Relaxed structures: P-4m2 AlInAs2(001) [zincblende (100)] on Fm-3m PbS(100)

2 cells of AlInAs2(001) on 2 of PbS(100), with [110] along [001]; the film is strained by +1.5% and +1.5% in the plane and −1.7% along its normal. The learned potential PET-MAD placed the film on the substrate, for up to three pairs of terminations. DFT then relaxed up to 6 Å on each side of the interface, with the rest of the substrate held and the rest of the film rigid, and the same atoms of each slab alone.

The strained slab of P-4m2 AlInAs2(001) [zincblende (100)] alone (8 Al, 16 As and 8 In atoms), relaxed in r2SCAN+rVV10:
32
Lattice="4.2033 4.2033 0 -4.2033 4.2033 0 0 0 34.56" pbc="T T F"
In 0.013 2.044 6.884
As 0.013 4.506 7.152
As 0.013 7.988 7.152
Al -2.088 4.147 8.562
Al 2.115 4.146 8.562
As -2.098 6.248 9.908
As 2.124 6.248 9.908
In 0.013 2.044 11.479
In 0.013 6.247 11.479
As 0.013 4.146 13.053
As 0.013 8.349 13.053
Al -2.088 4.146 14.378
Al 2.115 4.146 14.378
As -2.088 6.247 15.703
As 2.115 6.247 15.703
In 0.013 2.044 17.276
In 0.013 6.247 17.276
As 0.013 4.146 18.849
As 0.013 8.349 18.849
Al -2.088 4.146 20.174
Al 2.115 4.146 20.174
As -2.088 6.247 21.499
As 2.115 6.247 21.499
In 0.013 2.044 23.073
In 0.013 6.247 23.073
As 0.018 4.16 24.644
As 0.019 8.334 24.646
Al -2.084 4.153 25.994
Al 2.121 4.151 25.992
As -1.713 2.049 27.398
As 1.749 2.052 27.394
In 0.018 6.245 27.585
